Relaxed surfaces of KBa2TaHfO7 (P4/nmm)

Miller indices refer to the conventional cell with roughly a = 4.1 Å, c = 22.4 Å. A slab's termination, or an adsorbate's site, needn't be the most stable one. Unless it was free, the lattice is the bulk crystal's, which may come from another functional.

A (001) slab (4 Ba, 2 Hf, 2 K, 14 O and 2 Ta atoms), relaxed in r2SCAN:
24
Lattice="4.0979 0 0 0 4.0979 0 0 0 35.1419" pbc="T T F"
K 1.024 1.024 7.92
O 3.073 3.073 8.086
Ta 3.073 3.073 9.916
O 3.073 1.024 10.07
O 1.024 3.073 10.07
O 3.073 3.073 12.044
Ba 1.024 1.024 12.066
O 3.073 1.024 14.17
O 1.024 3.073 14.17
Hf 3.073 3.073 14.185
Ba 1.024 1.024 16.175
O 3.073 3.073 16.282
O 1.024 1.024 18.86
Ba 3.073 3.073 18.967
Hf 1.024 1.024 20.957
O 3.073 1.024 20.972
O 1.024 3.073 20.972
O 1.024 1.024 23.098
Ba 3.073 3.073 23.076
O 3.073 1.024 25.072
O 1.024 3.073 25.072
Ta 1.024 1.024 25.226
O 1.024 1.024 27.056
K 3.073 3.073 27.222

A (211) slab (24 Ba, 12 Hf, 12 K, 84 O and 12 Ta atoms), relaxed in r2SCAN:
144
Lattice="9.1631 0 0 -3.6652 21.9394 0 0 0 26.7501" pbc="T T F"
O 1.761 20.053 7.911
O -0.919 9.551 8.038
Ba 4.749 5.769 8.082
O 3.187 14.496 8.075
O 0.298 3.947 8.202
O 7.448 5.803 8.326
K 5.034 1.421 8.443
Ba -1.377 12.626 8.366
O 1.543 16.888 8.491
O 3.052 7.732 8.69
Hf 7.68 7.815 8.708
O 5.757 18.876 8.816
O 7.528 2.01 8.9
O 6.047 14.451 8.94
Ba 4.508 16.584 8.911
O 3.348 3.835 9.038
Hf 1.503 14.717 8.964
Ta 1.225 18.696 8.965
Ta 7.883 3.811 9.086
O 1.101 12.689 9.055
Ba 1.426 9.941 9.24
K 4.16 21.008 9.219
O 5.946 8.041 9.486
O -0.507 18.91 9.645
Ba 1.484 5.757 9.734
O -0.429 14.872 9.747
O 5.908 4.063 9.849
Ba 4.167 12.854 9.882
K 1.358 1.771 9.957
O -0.397 7.838 10.298
Hf 4.032 8.141 10.385
O 4.012 10.187 10.396
Ta -2.464 19.084 10.357
O 2.283 18.871 10.486
O -2.358 20.932 10.459
O 4.139 5.97 10.671
Hf -2.244 14.902 10.664
O -2.364 16.966 10.701
Ta 4.124 3.78 10.751
O -0.538 4.054 10.814
O 2.261 14.845 10.759
O 4.204 1.931 10.939
O -2.118 12.678 10.87
Ba 6.782 10.112 11.322
O 2.281 8.135 11.416
K 0.305 21.195 11.378
O 5.012 19.018 11.503
O 2.3 4.036 11.687
Ba 6.784 6.02 11.651
O 5.068 14.822 11.662
Ba 0.392 16.958 11.672
Ba 0.475 12.928 11.816
K 6.885 1.849 11.906
O 0.367 10.244 11.9
O 3.112 21.045 12.075
Hf 0.453 8.209 12.278
O 5.018 8.196 12.303
Ta 3.256 19.224 12.339
O 0.458 6.09 12.427
O -1.366 19.051 12.383
O 3.161 17.095 12.497
O 5.11 4.081 12.635
O -1.294 14.912 12.622
Hf 3.271 15.005 12.596
O 0.438 2.124 12.686
Ta 0.498 3.97 12.708
O 3.172 12.905 12.81
K -3.212 21.325 13.016
Ba 3.192 10.231 13.065
O 7.754 8.255 13.156
O 1.338 19.116 13.201
Ba 3.219 6.168 13.385
Ba 5.944 17.149 13.365
O 7.825 4.201 13.549
O 1.409 15.062 13.594
K 3.212 1.992 13.735
Ba 5.972 13.087 13.685
O 5.991 10.412 13.94
Ta -0.498 19.347 14.042
O 1.294 8.405 14.128
O 4.053 19.236 14.116
O -0.438 21.193 14.064
Hf 5.892 8.312 14.154
O 6.002 6.222 14.253
O -0.458 17.227 14.323
Ta 5.908 4.093 14.411
O 1.366 4.266 14.367
O 4.145 15.121 14.447
Hf -0.453 15.108 14.472
O 6.051 2.273 14.675
K 2.278 21.468 14.844
Ba -0.475 10.39 14.934
O -0.367 13.073 14.85
Ba -0.392 6.359 15.078
O 4.095 8.495 15.088
Ba 2.379 17.297 15.099
O -2.3 19.281 15.063
O 4.151 4.299 15.247
O -2.281 15.182 15.334
K -0.305 2.123 15.372
Ba 2.381 13.205 15.428
O 4.959 21.386 15.811
O 2.118 10.64 15.88
O 0.538 19.263 15.936
O 2.364 6.351 16.049
O 6.902 8.472 15.991
Ta 5.04 19.537 15.999
Hf 2.244 8.416 16.086
O 5.024 17.347 16.079
O 2.358 2.385 16.291
O 6.88 4.446 16.265
Ta 2.464 4.233 16.393
O 5.151 13.13 16.354
Hf 5.131 15.176 16.365
O 0.397 15.479 16.452
K -1.358 21.546 16.793
Ba 4.996 10.463 16.868
O 3.255 19.254 16.901
O 0.429 8.445 17.003
Ba -1.484 17.56 17.016
O 0.507 4.407 17.105
O 3.218 15.276 17.264
K 5.003 2.309 17.531
Ba -1.426 13.377 17.51
O -1.101 10.628 17.695
Ta 1.28 19.506 17.664
O 5.816 19.482 17.712
Ta 7.939 4.621 17.785
Ba 4.656 6.733 17.839
Hf 7.66 8.6 17.786
O 3.116 8.866 17.81
O 3.406 4.441 17.935
O 1.635 21.307 17.851
Hf 1.483 15.502 18.042
O 6.111 15.585 18.06
O 7.62 6.429 18.259
K 4.129 21.896 18.307
Ba 1.377 10.691 18.384
O 1.715 17.514 18.424
O -0.298 19.37 18.549
O 5.976 8.821 18.675
O 0.919 13.766 18.713
Ba 4.414 17.548 18.668
O 7.402 3.264 18.839
